Relaxed structures from a DFT study of an O vacancy near the interface of amorphous Al2O3 on amorphous In3GaZn2O8

They can include metastable forms and reference structures, such as a clean host or a free molecule. Learned potentials proposed many of the starting structures, and made any amorphous part.

A periodic cell (Al104Ga20In60O315Zn40), relaxed in HSE06:
539
Lattice="11 11 0 -11 11 0 0 0 26.1985" pbc="T T T"
O 7.54 9.455 0.238
O 0.334 10.058 0.215
O 0.339 21.058 0.197
O -3.47 9.479 0.252
In -2.772 3.541 0.382
In -2.748 14.521 0.41
O -5.48 7.195 0.596
O 5.525 7.171 0.619
In 2.576 3.742 0.669
In 2.588 14.743 0.659
Zn -4.082 11.238 0.811
Zn 6.959 11.228 0.796
Zn 3.603 11.321 0.782
Zn -7.393 11.35 0.783
O -1.756 5.176 1.023
Ga -5.266 5.313 1.028
O -1.74 16.164 1.025
In 3.458 7.46 1.102
O 1.301 7.697 1.142
In -1.625 9.095 1.085
O 5.983 14.2 1.109
Ga -5.26 16.291 1.063
In 3.463 18.478 1.107
O 1.315 18.708 1.138
In -1.618 20.078 1.083
O -5.006 14.199 1.157
O 3.866 5.213 1.422
In 0.106 5.988 1.448
O 3.865 16.229 1.409
In 0.123 16.997 1.436
Zn 0.04 2.402 1.617
Zn 0.067 13.418 1.628
O -1.837 2.271 1.69
O -1.806 13.267 1.731
O -7.73 9.681 1.759
O 3.269 9.659 1.765
Zn -9.671 9.733 1.945
O -7.702 13.04 1.936
O 3.296 13.026 1.92
Zn 1.332 9.698 1.962
O 1.031 3.96 2.291
O 1.059 14.982 2.287
O -1.561 7.501 2.412
O 5.874 11.149 2.402
O -5.147 11.155 2.441
O -1.511 18.475 2.403
O -2.139 10.506 2.586
O 8.86 10.503 2.555
O -10.142 11.789 2.58
O 0.875 11.794 2.578
O -4.485 5.669 2.738
Zn -2.547 5.741 2.712
Zn -2.514 16.723 2.726
In -5.643 13.149 2.802
In 5.369 13.133 2.751
O -4.449 16.668 2.754
O 3.877 7.247 3.159
O -7.068 7.266 3.164
Zn 4.081 5.175 3.427
Zn 4.13 16.157 3.41
Zn -2.14 2.729 3.519
Ga -0.66 11.09 3.497
Ga 10.308 11.077 3.52
Ga -8.668 12.541 3.488
Ga 2.36 12.529 3.494
O 0.531 6.485 3.631
O 0.248 9.435 3.646
In 4.226 9.397 3.626
In -6.738 9.466 3.594
Zn -2.119 13.722 3.562
O 0.6 17.501 3.632
O 0.25 20.437 3.625
O 7.158 12.971 3.95
O -1.583 4.511 4.028
O -3.839 12.985 3.978
O -1.538 15.505 4.045
Ga -0.825 7.733 4.121
O 6.143 8.925 4.129
In 7.239 10.706 4.135
Ga -0.774 18.732 4.114
O -4.855 8.941 4.156
In -3.743 10.714 4.158
O -6.274 14.528 4.207
O 4.72 14.485 4.159
In 0.62 4.407 4.347
Zn 2.283 7.075 4.323
O 3.513 11.315 4.303
O -7.493 11.355 4.315
In 0.663 15.429 4.335
Zn 2.349 18.095 4.323
O -0.968 1.51 4.582
In -4.602 6.922 4.567
In 6.454 6.91 4.585
O -0.958 12.473 4.616
O 2.612 5.236 4.813
O 2.69 16.259 4.846
O 1.779 2.575 4.911
O 1.768 13.557 4.912
O -2.495 7.15 5.007
O -2.434 18.162 4.999
O 2.931 8.647 5.275
O -8.032 8.704 5.251
Zn 1.175 9.456 5.406
Zn 1.203 20.486 5.358
O 8.847 10.198 5.538
O -2.207 10.178 5.622
In 6.286 13.889 5.608
In -4.671 13.954 5.632
O -4.215 5.018 5.662
O -4.122 16.035 5.705
O -0.195 8.091 5.901
O -0.141 19.117 5.898
In -2.104 5.013 6.043
O -4.699 11.464 5.969
O 6.349 11.489 5.986
Zn 4.326 11.5 6.058
Zn -6.704 11.593 6.073
In -2.028 16.015 6.077
In 3.153 3.879 6.221
In 3.099 14.878 6.246
O 0.05 4.813 6.342
O 5.259 7.038 6.286
O -5.788 7.052 6.318
O 0.135 15.863 6.321
In 9.134 12.09 6.444
In -1.828 12.062 6.483
Zn 1.214 1.565 6.553
Zn 1.205 12.519 6.57
O 4.508 13.396 6.613
O -2.905 2.992 6.734
O -6.404 13.423 6.685
O -2.843 13.956 6.738
O -9.811 10.654 6.828
In -2.115 19.444 6.811
In -2.16 8.431 6.855
O 1.201 10.59 6.9
Zn 0.321 6.563 7.048
Zn 0.382 17.608 7.075
In 3.903 8.231 7.185
In -7.089 8.344 7.157
Zn -5.192 5.509 7.302
Zn -5.17 16.533 7.369
O -0.386 2.024 7.457
O -1.712 6.452 7.625
O 4.311 10.285 7.602
O -0.359 12.909 7.576
O -1.608 17.47 7.64
O -6.718 10.387 7.683
O 2.201 2.716 7.807
O 2.131 13.805 7.766
O 4.085 4.836 7.893
O 1.767 7.681 7.909
O 1.805 18.828 7.9
O 7.245 8.788 8.011
In -4.58 10.821 7.968
In 6.432 10.762 8.014
O -3.832 8.829 8.065
O 4.138 15.741 8.084
Ga 0.956 20.534 8.224
Ga 0.985 9.421 8.292
O -2.669 11.598 8.386
O 8.374 11.584 8.352
In 4.021 13.548 8.719
O -0.812 9.188 8.825
In -6.928 13.812 8.79
In -3.201 13.815 8.846
In 7.752 13.794 8.836
O -0.777 20.239 8.832
In 0.311 3.28 8.882
O -4.222 4.871 8.905
O 5.968 12.729 8.889
O -4.092 15.816 8.864
O -5.048 12.782 9.019
In 0.402 14.049 9.097
Zn -2.426 5.662 9.249
O 4.447 8.046 9.249
Zn -2.335 16.632 9.242
O -6.648 8.137 9.285
Zn 2.097 6.611 9.541
O -1.652 3.904 9.667
O -1.526 14.858 9.693
O 1.497 4.656 9.768
O -9.162 9.953 9.784
Zn 2.333 18.442 9.769
In 6.541 8.158 9.882
O 1.781 9.816 9.859
In 3.893 10.046 9.866
In -7.088 10.194 9.891
In -4.437 8.228 9.961
O 3.363 12.091 10.035
In -1.568 11.075 10.059
In 9.369 11.146 10.107
In 4.873 16.199 10.063
O 6.036 10.228 10.177
O -0.136 1.578 10.316
O -4.99 10.281 10.254
O -7.537 12.349 10.307
O -2.503 7.259 10.414
Ga -0.814 8.088 10.393
O -0.113 12.438 10.436
O 1.848 14.792 10.386
In -6.029 15.874 10.427
O -2.461 18.23 10.407
Ga -0.828 19.11 10.358
Zn -9.515 11.69 10.61
O 0.586 17.998 10.638
Zn 1.563 11.548 10.678
O 4.663 14.272 10.712
O 0.524 6.991 10.792
O 8.001 12.651 10.847
Zn -4.782 12.184 10.877
Zn 5.979 12.478 10.88
O -2.917 12.584 10.899
O 3.243 17.315 11.047
O 3.254 6.197 11.128
O 6.046 6.496 11.169
O -4.986 6.553 11.161
O -1.161 9.566 11.528
O -1.122 20.585 11.521
Ga 3.039 13.824 11.566
In -1.712 2.966 11.761
In 1.478 5.205 11.807
In -1.682 13.932 11.824
In 1.441 16.344 11.848
O -7.306 9.587 12.046
O 3.7 9.576 12.032
Ga -7.515 13.131 12.041
Zn -3.102 6.392 12.132
Zn -3.132 17.394 12.129
In 4.431 7.528 12.2
In -6.533 7.502 12.297
O 2.141 12.392 12.341
O -0.033 3.885 12.399
O -0.129 15.04 12.421
O -8.932 12.007 12.456
O -2.981 4.527 12.568
O -3.016 15.506 12.558
O 3.097 3.783 12.675
O -4.804 8.622 12.709
O 6.176 8.576 12.699
O 5.358 12.239 12.686
O -5.83 12.365 12.65
Zn 5.469 10.353 12.822
O 2.929 15.158 12.838
Zn -5.646 10.342 12.912
O -1.017 1.412 13.311
Ga -1.079 8.98 13.28
Ga -1.111 19.993 13.293
O -0.936 12.465 13.352
O -2.331 7.613 13.479
O -2.334 18.605 13.482
In 2.428 9.42 13.643
Ga 0.887 12.47 13.629
Ga 0.766 1.358 13.675
O 0.598 8.357 13.749
In -8.62 9.483 13.667
O 0.587 19.378 13.725
O 1.023 5.577 13.996
O 3.401 7.517 13.977
O 0.907 16.679 14.016
O 3.386 18.57 13.998
Al 0.001 4.167 14.124
Al -0.03 15.229 14.149
Al -3.455 4.208 14.24
Ga 5.9 13.062 14.2
O -5.314 14.899 14.188
O 5.697 14.909 14.204
Al -3.441 15.215 14.24
Zn 3.818 4.442 14.323
Ga -5.088 13.072 14.255
O -3.298 13.402 14.447
Zn 3.866 15.493 14.376
O 7.697 13.428 14.503
In 7.084 8.505 14.566
In -3.864 8.566 14.571
O -4.696 10.557 14.64
O 1.338 10.947 14.56
O 0.982 2.842 14.73
O 6.354 10.46 14.689
O -9.772 10.902 14.681
O -1.599 9.939 14.803
O 9.407 9.937 14.831
O 0.96 13.913 14.764
O -1.516 4.507 14.948
Al 0.762 7.031 14.903
Al 0.735 18.095 14.946
O -1.562 15.5 14.999
In -1.833 12.094 15.217
In 9.102 12.068 15.216
O -3.702 5.685 15.328
O -3.728 16.682 15.333
O -7.938 9.401 15.725
O 3.051 9.365 15.713
O -0.794 7.226 15.814
Al -7.368 7.648 15.842
Al 3.625 7.618 15.815
O -0.809 18.25 15.848
O 4.036 5.74 15.852
Al -2.01 5.929 15.907
O -5.363 7.698 15.914
O 5.603 7.663 15.934
O -5.787 12.592 15.935
O 5.246 12.583 15.926
O 4.058 16.79 15.897
Al -2.042 16.965 15.934
O 1.91 6.861 16.2
O 1.918 17.895 16.211
O 3.002 3.518 16.27
Al -1.219 8.942 16.261
Al -9.196 10.502 16.335
Al 1.824 10.521 16.257
Al -4.872 11.092 16.303
Al 6.137 11.068 16.299
O 3.018 14.546 16.302
Al -1.252 19.953 16.3
Al 5.756 5.842 16.362
Al -5.213 5.862 16.363
Al 1.216 2.627 16.504
Al 1.231 13.66 16.525
O -2.922 8.514 16.592
O 8.06 8.456 16.604
O -0.623 2.066 16.663
Al 2.366 5.182 16.685
O -0.615 13.08 16.694
Al 2.379 16.211 16.698
O -3.193 11.436 16.77
O 7.817 11.399 16.806
O 0.279 9.716 16.921
O -8.952 12.139 16.914
O 2.051 12.145 16.874
O 0.645 4.298 17.037
Al -6.484 13.884 16.981
Al 4.546 13.878 16.959
O 0.261 20.693 16.983
O 0.643 15.333 17.054
O -5.275 15.181 17.209
O 5.744 15.192 17.204
Al -1.222 3.559 17.415
O 5.483 9.841 17.387
O -5.513 9.854 17.375
Al -1.226 14.591 17.406
O -2.106 5.138 17.487
Al -4.456 8.285 17.469
Al 6.52 8.266 17.475
O -2.117 16.166 17.513
O -2.967 13.902 17.834
O 8.04 13.882 17.848
O -4.365 6.425 17.934
O 3.838 7.74 17.851
O -7.153 7.761 17.858
O -4.391 17.4 17.948
Al -3.73 4.462 18.093
Al -3.745 15.478 18.101
O -8.427 10.253 18.23
O 2.579 10.263 18.205
Al -6.919 9.412 18.338
Al 4.068 9.396 18.325
Al -3.095 12.245 18.34
O 2.536 5.302 18.439
Al 7.905 12.228 18.357
O -6.808 13.048 18.472
O 4.203 13.045 18.454
O 2.535 16.326 18.453
Al 0.821 9.63 18.661
Al -8.473 12.142 18.738
Al 2.537 12.142 18.702
Al 0.812 20.622 18.714
O 1.416 2.583 18.834
O 1.421 13.589 18.792
Al 2.69 6.965 18.938
Al 2.701 17.982 18.954
Al 1.094 4.381 19.085
O 1.312 8.009 19.147
Al 1.089 15.393 19.075
O -0.809 3.504 19.198
O 6.791 8.546 19.234
O -4.2 8.561 19.228
O -4.546 11.627 19.154
O 6.453 11.616 19.165
O -0.809 14.509 19.192
O 1.315 19.006 19.19
O -0.853 9.111 19.277
O -0.859 20.106 19.322
O 0.025 5.766 19.441
O -1.679 11.9 19.35
O 9.321 11.899 19.376
Al -0.119 12.867 19.53
O 0.017 16.769 19.458
Al -0.122 1.865 19.567
O -10.225 11.221 19.586
O 0.777 11.221 19.55
Al -3.805 6.827 19.672
Al -3.814 17.82 19.683
O -3.514 4.774 19.849
Al -0.349 7.456 19.901
O -3.522 15.768 19.861
Al -0.36 18.449 19.927
Al -1.581 5.061 19.956
O -2.091 6.83 20.011
Al -5.935 12.568 19.98
Al 5.063 12.569 19.967
Al -1.587 16.056 19.963
O -2.102 17.823 20.033
O -6.488 9.39 20.131
O 4.501 9.384 20.125
Al -4.642 10.018 20.281
Al 6.349 10.009 20.275
Al -1.531 10.377 20.256
Al 9.461 10.378 20.284
O -7.66 11.901 20.411
O 3.332 11.908 20.392
O 3.402 6.799 20.541
O 3.422 17.803 20.553
O 1.814 4.339 20.909
O -5.083 6.419 20.86
O 5.903 6.416 20.866
O 1.818 15.336 20.903
O -5.105 13.865 20.977
O 5.9 13.863 20.967
O -3.046 10.239 21.05
O 7.94 10.228 21.058
O 0.423 1.925 21.299
Al -6.189 7.794 21.295
Al 4.793 7.794 21.281
O 0.435 12.92 21.267
Al -4.889 15.666 21.326
Al 6.116 15.665 21.318
O -5.443 11.397 21.382
O 5.542 11.396 21.377
O 2.061 9.843 21.547
Al -7.23 10.5 21.485
Al 3.774 10.514 21.467
Al -10.073 11.211 21.499
Al 0.94 11.207 21.454
O -1.187 4.66 21.633
Al 2.917 5.525 21.649
O 0.131 7.448 21.615
O -8.951 9.845 21.556
O -1.186 15.653 21.639
Al 2.922 16.521 21.644
O 0.117 18.445 21.64
O -0.607 10.435 21.734
O 10.376 10.44 21.765
O -4.852 8.824 21.948
O 6.127 8.819 21.948
Al 1.349 3.128 22.101
Al 1.35 14.119 22.088
O 4.335 4.601 22.216
O 4.337 15.594 22.21
Al -4.51 12.71 22.312
Al 6.487 12.7 22.305
Al 1.672 8.173 22.39
Al 1.669 19.176 22.392
Al 0.079 5.781 22.525
Al 0.084 16.772 22.529
O -7.4 8.305 22.576
O 3.592 8.267 22.582
Al -3.471 9.613 22.641
Al 7.511 9.595 22.643
O -2.853 13.321 22.704
O 8.144 13.314 22.695
O -3.846 4.878 22.828
O 1.853 6.322 22.808
O -3.848 15.876 22.837
O 1.862 17.326 22.802
Al -2.203 4.129 22.984
O -8.264 13.449 23.023
O 2.734 13.427 23.012
Al -2.201 15.13 22.994
O 0.603 4.072 23.343
O -7.041 10.948 23.289
O 3.951 10.925 23.281
O 0.616 15.064 23.338
Al -0.575 10.021 23.428
O -9.995 11.439 23.445
O 0.991 11.426 23.432
Al -0.607 20.989 23.446
O -2.054 8.932 23.455
O 6.988 11.093 23.549
Al -6.878 14.426 23.527
Al 4.118 14.41 23.512
O -2.077 19.902 23.465
O -3.999 11.109 23.556
O -5.44 13.404 23.695
O 5.558 13.395 23.683
O -1.233 5.917 23.751
O -1.228 16.895 23.762
O 0.707 8.816 23.859
Al -8.365 11.889 23.889
Al 2.623 11.864 23.878
O 0.705 19.819 23.86
O 4.955 6.429 24.107
O -6.031 6.467 24.061
Al -4.485 5.795 24.226
Al -6.899 7.929 24.209
Al 4.093 7.899 24.215
Al -4.496 16.762 24.247
Al -5.613 10.83 24.339
Al 5.378 10.795 24.332
Al -2.466 12.533 24.268
Al 8.536 12.532 24.259
Al -1.798 7.413 24.402
Al -1.807 18.384 24.416
O -1.678 3.373 24.602
O -1.189 11.334 24.568
O 9.804 11.325 24.562
O -1.67 14.368 24.611
O -3.495 7.158 24.818
O -5.658 9.126 24.804
O 5.341 9.093 24.804
O -3.497 18.114 24.846
Al 0.059 3.827 24.977
Al 0.066 14.826 24.974
Al 0.517 0.591 25.349
O -7.01 14.393 25.311
O 3.99 14.386 25.296
O 2.78 19.059 25.348
O 2.772 8.047 25.353
Al 0.515 11.59 25.366
O -4.411 4.674 25.588
Al 0.968 8.404 25.626
O -8.663 11.623 25.562
O 2.333 11.602 25.553
O 7.436 12.795 25.634
Al -5.328 13.599 25.6
Al 5.653 13.552 25.582
O -4.428 15.615 25.593
Al 0.978 19.408 25.623
O -3.555 12.801 25.655
O -0.794 7.798 25.787
Al -4.501 8.237 25.811
Al 6.496 8.211 25.822
O 5.162 11.747 25.816
O -5.827 11.774 25.831
O -0.784 18.787 25.784
O 0.421 2.304 25.855
O 0.435 13.308 25.864
O 1.007 4.912 25.992
O 1.017 15.915 25.984
